Relaxed crystal structures

ScTe2 (P-3m1), relaxed in r2SCAN+D4:
{"group": "P-3m1", "cell": {"a": 4.035, "c": 6.497}, "sites": [["Sc", "1a", 0, 0, 0], ["Te", "2d", "1/3", "2/3", 0.7372]]}

HfTe2 (P63mc), relaxed in r2SCAN+D4:
{"group": "P6_3mc", "cell": {"a": 3.991, "c": 13.917}, "sites": [["Hf", "2b", "1/3", "2/3", 0], ["Te", "2a", 0, 0, 0.1253], ["Te", "2b", "1/3", "2/3", 0.3753]]}

PaTe2 (P-3m1), relaxed in r2SCAN+D4:
{"group": "P-3m1", "cell": {"a": 4.376, "c": 6.904}, "sites": [["Pa", "1a", 0, 0, 0], ["Te", "2d", "1/3", "2/3", 0.2551]]}

NbTe2 (C2/m), relaxed in r2SCAN+D4:
{"group": "C2/m", "cell": {"a": 19.488, "b": 3.683, "c": 9.498, "beta": 134.67}, "sites": [["Nb", "2a", 0, 0, 0], ["Nb", "4i", 0.6381, 0, 0.9868], ["Te", "4i", 0.6477, 0, 0.2817], ["Te", "4i", 0.295, 0, 0.2083], ["Te", "4i", 0.9952, 0, 0.296]]}
